Relaxed structures: P63/m Ba4Ta2O9(10-10) on I41/amd TaBO4(100)

1 cell of Ba4Ta2O9(10-10) on 3 of TaBO4(100), with [1-210] along [010]; the film is strained by +2.2% and +0.3% in the plane and −1.1% along its normal. The learned potential PET-MAD placed the film on the substrate, for up to three pairs of terminations. DFT then relaxed up to 6 Å on each side of the interface, with the rest of the substrate held and the rest of the film rigid, and the same atoms of each slab alone.

The interface (36 B, 32 Ba, 216 O and 52 Ta atoms), relaxed in r2SCAN+rVV10:
336
Lattice="0 6.2031 0 -16.4593 0 0 0 0 56" pbc="T T F"
O -11.263 0 7.395
O -5.777 0 7.395
O -0.29 0 7.395
O -12.053 3.1 7.394
O -6.567 3.1 7.394
O -1.08 3.1 7.394
O -13.34 1.083 8.345
O -7.854 1.083 8.345
O -2.368 1.083 8.345
O -15.461 2.015 8.343
O -9.975 2.015 8.343
O -4.489 2.015 8.343
O -15.462 4.185 8.341
O -9.976 4.185 8.341
O -4.489 4.185 8.341
O -13.339 5.117 8.345
O -7.853 5.117 8.345
O -2.366 5.117 8.345
B -10.994 3.099 8.351
B -5.507 3.099 8.351
B -0.021 3.099 8.351
B -12.321 6.201 8.353
B -6.835 6.201 8.353
B -1.348 6.201 8.353
Ta -13.626 3.101 8.527
Ta -8.14 3.101 8.527
Ta -2.653 3.101 8.527
Ta -15.175 6.201 8.527
Ta -9.689 6.201 8.527
Ta -4.203 6.201 8.527
O -11.882 3.1 9.627
O -6.396 3.1 9.627
O -0.909 3.1 9.627
O -11.433 6.202 9.626
O -5.947 6.202 9.626
O -0.46 6.202 9.626
O -14.113 3.103 10.479
O -8.626 3.103 10.479
O -3.14 3.103 10.479
O -14.69 6.202 10.48
O -9.203 6.202 10.48
O -3.717 6.202 10.48
Ta -10.982 0 11.595
Ta -5.496 0 11.595
Ta -0.01 0 11.595
O -12.766 1.11 11.603
O -7.279 1.11 11.603
O -1.793 1.11 11.603
O -16.037 1.991 11.605
O -10.55 1.991 11.605
O -5.064 1.991 11.605
B -15.083 3.101 11.599
Ta -12.334 3.101 11.595
B -9.596 3.101 11.599
Ta -6.847 3.101 11.595
B -4.11 3.101 11.599
Ta -1.361 3.101 11.595
O -16.037 4.211 11.604
O -10.551 4.211 11.604
O -5.064 4.211 11.604
O -12.766 5.092 11.604
O -7.28 5.092 11.604
O -1.793 5.092 11.604
B -13.72 6.202 11.599
B -8.233 6.202 11.599
B -2.747 6.202 11.599
O -14.677 0 12.707
O -9.19 0 12.707
O -3.704 0 12.707
O -14.127 3.102 12.707
O -8.64 3.102 12.707
O -3.154 3.102 12.707
O -11.383 0 13.587
O -5.897 0 13.587
O -0.411 0 13.587
O -11.934 3.102 13.587
O -6.447 3.102 13.587
O -0.961 3.102 13.587
Ta -15.088 0 14.698
B -12.344 0 14.698
Ta -9.601 0 14.698
B -6.858 0 14.698
Ta -4.115 0 14.698
B -1.372 0 14.698
O -13.305 1.111 14.698
O -7.819 1.111 14.698
O -2.332 1.111 14.698
O -15.498 1.991 14.698
O -10.012 1.991 14.698
O -4.526 1.991 14.698
Ta -13.716 3.102 14.698
B -10.973 3.102 14.698
Ta -8.23 3.102 14.698
B -5.486 3.102 14.698
Ta -2.743 3.102 14.698
B 0 3.102 14.698
O -15.498 4.212 14.698
O -10.012 4.212 14.698
O -4.526 4.212 14.698
O -13.305 5.093 14.698
O -7.819 5.093 14.698
O -2.332 5.093 14.698
O -11.383 0 15.808
O -5.897 0 15.808
O -0.411 0 15.808
O -11.934 3.102 15.808
O -6.447 3.102 15.808
O -0.961 3.102 15.808
O -14.677 0 16.689
O -9.19 0 16.689
O -3.704 0 16.689
O -14.127 3.102 16.689
O -8.64 3.102 16.689
O -3.154 3.102 16.689
B -13.716 0 17.799
Ta -10.973 0 17.799
B -8.23 0 17.799
Ta -5.486 0 17.799
B -2.743 0 17.799
Ta 0 0 17.799
O -12.755 1.111 17.799
O -7.269 1.111 17.799
O -1.782 1.111 17.799
O -16.049 1.991 17.799
O -10.562 1.991 17.799
O -5.076 1.991 17.799
B -15.088 3.102 17.799
Ta -12.344 3.102 17.799
B -9.601 3.102 17.799
Ta -6.858 3.102 17.799
B -4.115 3.102 17.799
Ta -1.372 3.102 17.799
O -16.049 4.212 17.799
O -10.562 4.212 17.799
O -5.076 4.212 17.799
O -12.755 5.093 17.799
O -7.269 5.093 17.799
O -1.782 5.093 17.799
O -14.677 0 18.91
O -9.19 0 18.91
O -3.704 0 18.91
O -14.127 3.102 18.91
O -8.64 3.102 18.91
O -3.154 3.102 18.91
O -11.383 0 19.79
O -5.897 0 19.79
O -0.411 0 19.79
O -11.934 3.102 19.79
O -6.447 3.102 19.79
O -0.961 3.102 19.79
B -16.425 3.1 20.837
Ta -9.575 0 20.889
B -6.825 0 20.935
Ta -4.119 0 20.948
O -13.287 1.113 20.928
O -7.804 1.116 20.905
O -2.33 1.113 20.938
O -15.489 1.996 20.875
O -10.014 1.99 20.886
O -4.539 1.992 20.877
Ta -13.717 3.1 20.891
B -10.964 3.101 20.882
Ta -8.238 3.102 20.884
B -5.482 3.103 20.873
Ta -2.763 3.101 20.85
O -15.489 4.204 20.873
O -10.014 4.212 20.884
O -4.539 4.212 20.871
O -13.287 5.087 20.924
O -7.805 5.088 20.902
O -2.331 5.089 20.934
B -12.342 6.201 20.899
B -1.337 6.202 20.948
Ta -15.098 6.201 20.969
O -11.925 3.101 22.02
O -6.457 3.106 22.009
O -0.942 3.1 21.961
O -11.335 6.2 22.012
O -5.879 6.201 22.048
O -0.372 6.199 22.039
O -3.215 3.114 22.805
O -14.148 3.101 22.892
O -8.693 3.104 22.877
O -14.622 6.189 22.939
O -9.12 6.202 22.871
O -3.7 -0.001 22.963
Ta -1.369 3.108 23.799
Ta -6.938 3.104 23.921
O -1.715 1.121 24.032
Ta -12.36 3.099 23.953
B -4.039 3.104 23.998
O -1.722 5.077 24.015
Ta -10.86 6.2 23.955
B -8.231 0.002 24.125
O -12.646 1.086 24.107
O -7.225 1.101 24.127
O -5.073 2.024 24.146
B -14.987 3.092 24.125
B -9.546 3.101 24.146
O -12.647 5.109 24.119
O -7.224 5.107 24.132
B -13.687 6.199 24.113
B -2.685 6.199 24.083
Ta -5.4 -0.001 24.206
O -16.033 2.017 24.178
O -10.564 2.023 24.179
O -16.041 4.157 24.195
O -10.563 4.178 24.179
O -5.076 4.174 24.183
Ta -16.347 6.186 24.306
O -2.98 3.086 25.004
O -9.286 0.003 25.099
O -13.959 3.087 25.128
O -8.477 3.101 25.108
O -14.58 0.004 25.19
O -3.596 6.2 25.192
O -5.669 0.057 26.219
O -0.446 6.199 26.151
Ba -0.539 2.721 26.757
Ba -4.638 2.891 26.79
O -2.647 4.723 27.36
O -2.615 1.164 27.509
Ta -4.195 6.057 27.509
Ta -1.184 5.937 28.108
O -0.095 4.449 28.545
O -4.926 4.678 28.574
O -4.817 1.154 28.764
O -0.168 1.224 28.791
Ba -14.691 2.862 29.651
Ba -6.601 2.884 29.786
O -2.178 5.799 29.778
Ba -2.386 2.964 29.871
Ba -10.641 2.754 30.034
O -10.661 0.03 30.064
O -8.437 4.425 30.445
O -12.924 4.457 30.43
O -13.102 1.308 30.92
O -8.227 1.293 30.939
Ba -4.312 6.011 31.25
Ta -12.166 5.908 31.369
Ta -9.162 5.891 31.393
O -0.044 3.22 31.493
O -4.721 3.32 31.459
Ba -0.283 5.952 31.476
O -10.67 4.473 32.044
O -2.433 1.709 32.157
O -10.656 0.995 32.423
O -2.377 4.326 32.611
Ba -12.582 2.9 33.138
Ba -8.721 2.861 33.142
Ta -3.913 2.895 33.144
O -12.969 5.545 33.063
O -8.357 5.508 33.081
Ta -0.927 2.866 33.155
O -0.117 1.22 33.618
O -4.823 1.29 33.588
O -4.725 4.133 34.327
O -0.046 4.07 34.326
O -2.427 2.578 34.662
Ba -14.765 5.976 34.883
Ba -10.651 5.952 34.869
Ba -6.535 5.977 34.882
Ba -2.421 5.992 34.899
O -10.642 3.173 35.107
O -8.34 1.615 35.445
O -13.022 1.675 35.444
O -12.962 4.522 36.157
O -8.242 4.454 36.183
Ba -0.493 2.842 36.63
Ta -12.141 2.879 36.616
Ta -9.155 2.851 36.626
Ba -4.355 2.883 36.627
O -4.716 0.239 36.689
O -0.093 0.191 36.712
O -10.668 1.401 37.112
O -2.436 4.807 37.345
O -10.635 4.048 37.623
O -2.396 1.248 37.853
O -12.969 2.444 38.263
O -8.357 2.406 38.28
Ba -12.582 6.001 38.337
Ba -8.721 5.962 38.341
Ta -3.913 5.997 38.343
Ta -0.927 5.968 38.355
O -0.117 4.322 38.817
O -4.823 4.392 38.787
O -4.725 1.032 39.526
O -0.046 0.968 39.525
O -2.427 5.679 39.862
Ba -14.765 2.875 40.082
Ba -10.651 2.851 40.068
Ba -6.535 2.875 40.082
Ba -2.421 2.89 40.099
O -10.642 0.072 40.306
O -8.34 4.716 40.644
O -13.022 4.776 40.643
O -12.962 1.421 41.356
O -8.242 1.353 41.383
Ba -0.493 5.944 41.83
Ta -12.141 5.98 41.815
Ta -9.155 5.952 41.825
Ba -4.355 5.984 41.826
O -4.716 3.341 41.889
O -0.093 3.293 41.911
O -10.668 4.502 42.311
O -2.429 1.637 42.566
O -10.63 0.935 42.826
O -2.402 4.387 42.916
O -8.322 5.509 43.479
O -12.984 5.571 43.474
Ba -12.573 2.884 43.578
Ba -8.724 2.854 43.578
Ta -3.931 2.969 43.591
Ta -0.909 2.951 43.605
O -0.016 1.332 44.074
O -4.862 1.371 44.052
O -4.673 4.438 44.519
O -0.142 4.402 44.535
O -2.429 2.669 44.919
Ba -2.42 6.101 44.879
Ba -14.753 6.011 45.227
Ba -10.652 5.959 45.239
Ba -6.55 6.003 45.215
O -10.645 3.173 45.507
O -12.936 1.617 45.882
O -8.362 1.604 45.893
O -13.046 4.523 46.615
O -8.239 4.515 46.622
Ta -12.156 2.889 47.087
Ta -9.141 2.889 47.089
O -10.654 1.345 47.555
O -10.648 4.114 47.987
O -13.025 2.34 48.623
O -8.28 2.343 48.628
Ba -12.532 6.061 48.558
Ba -8.771 6.06 48.557

The strained slab of P63/m Ba4Ta2O9(10-10) alone (32 Ba, 72 O and 16 Ta atoms), relaxed in r2SCAN+rVV10:
120
Lattice="0 6.2031 0 -16.4593 0 0 0 0 35.84" pbc="T T F"
O -4.784 0.278 6.777
O -0.038 0.274 6.775
Ba -4.309 2.769 6.894
Ba -0.522 2.768 6.883
O -2.416 4.727 7.434
O -2.408 1.28 7.838
Ta -3.913 5.955 8.322
Ta -0.912 5.955 8.32
O -4.82 4.341 8.807
O -0.015 4.331 8.806
O -4.669 1.069 9.495
O -0.146 1.053 9.499
O -2.412 5.673 9.894
Ba -14.765 2.831 10.176
Ba -6.512 2.837 10.194
Ba -2.408 2.891 10.189
Ba -10.641 2.716 10.53
O -10.635 6.196 10.483
O -12.906 4.44 10.856
O -8.395 4.41 10.871
O -13.04 1.304 11.333
O -8.209 1.269 11.353
Ta -12.15 5.887 11.804
Ta -9.134 5.87 11.816
Ba -4.332 5.989 11.833
Ba -0.493 5.96 11.829
O -4.736 3.337 11.925
O -0.073 3.268 11.932
O -10.654 4.464 12.485
O -2.432 1.693 12.576
O -10.635 0.992 12.842
O -2.39 4.329 13.056
O -12.959 5.54 13.498
O -8.347 5.503 13.516
Ba -12.573 2.895 13.573
Ba -8.712 2.856 13.577
Ta -3.904 2.89 13.579
Ta -0.918 2.861 13.59
O -4.814 1.285 14.023
O -0.107 1.216 14.053
O -4.715 4.128 14.762
O -0.037 4.065 14.761
O -2.418 2.573 15.098
Ba -10.641 5.947 15.304
Ba -14.756 5.971 15.318
Ba -6.526 5.972 15.318
Ba -2.412 5.987 15.334
O -10.633 3.168 15.542
O -8.331 1.61 15.88
O -13.013 1.67 15.879
O -8.233 4.449 16.619
O -12.953 4.517 16.592
O -4.707 0.234 17.124
O -0.083 0.186 17.147
Ta -9.145 2.846 17.061
Ba -0.484 2.838 17.066
Ta -12.132 2.874 17.051
Ba -4.346 2.878 17.062
O -10.659 1.396 17.547
O -2.427 4.802 17.78
O -10.625 4.043 18.059
O -2.387 1.243 18.288
O -12.959 2.439 18.698
O -8.347 2.401 18.715
Ba -12.573 5.997 18.772
Ba -8.712 5.957 18.776
Ta -3.904 5.992 18.778
Ta -0.918 5.963 18.79
O -4.814 4.387 19.222
O -0.107 4.317 19.252
O -4.715 1.027 19.962
O -0.037 0.963 19.96
O -2.418 5.675 20.297
Ba -10.641 2.846 20.503
Ba -14.756 2.87 20.517
Ba -6.526 2.87 20.517
Ba -2.412 2.885 20.534
O -10.633 0.067 20.741
O -8.331 4.712 21.079
O -13.013 4.771 21.079
O -8.233 1.348 21.818
O -12.953 1.416 21.791
O -4.707 3.336 22.324
O -0.083 3.288 22.346
Ta -9.145 5.948 22.261
Ba -0.484 5.939 22.265
Ta -12.132 5.976 22.251
Ba -4.346 5.979 22.261
O -10.659 4.497 22.746
O -2.42 1.632 23.001
O -10.62 0.93 23.261
O -2.393 4.382 23.351
O -8.313 5.504 23.914
O -12.974 5.566 23.909
Ba -8.715 2.849 24.013
Ba -12.563 2.879 24.014
Ta -0.9 2.946 24.041
Ta -3.921 2.964 24.027
O -0.007 1.327 24.509
O -4.853 1.367 24.487
O -4.663 4.433 24.955
O -0.132 4.397 24.971
Ba -2.411 6.096 25.314
O -2.419 2.664 25.354
Ba -14.743 6.006 25.662
Ba -10.643 5.954 25.674
Ba -6.54 5.998 25.651
O -10.636 3.168 25.942
O -12.927 1.613 26.317
O -8.353 1.599 26.328
O -13.037 4.518 27.05
O -8.229 4.51 27.057
Ta -12.147 2.884 27.523
Ta -9.132 2.884 27.524
O -10.645 1.34 27.99
O -10.638 4.109 28.423
Ba -12.522 6.056 28.994
Ba -8.761 6.055 28.992
O -13.016 2.335 29.058
O -8.271 2.338 29.063
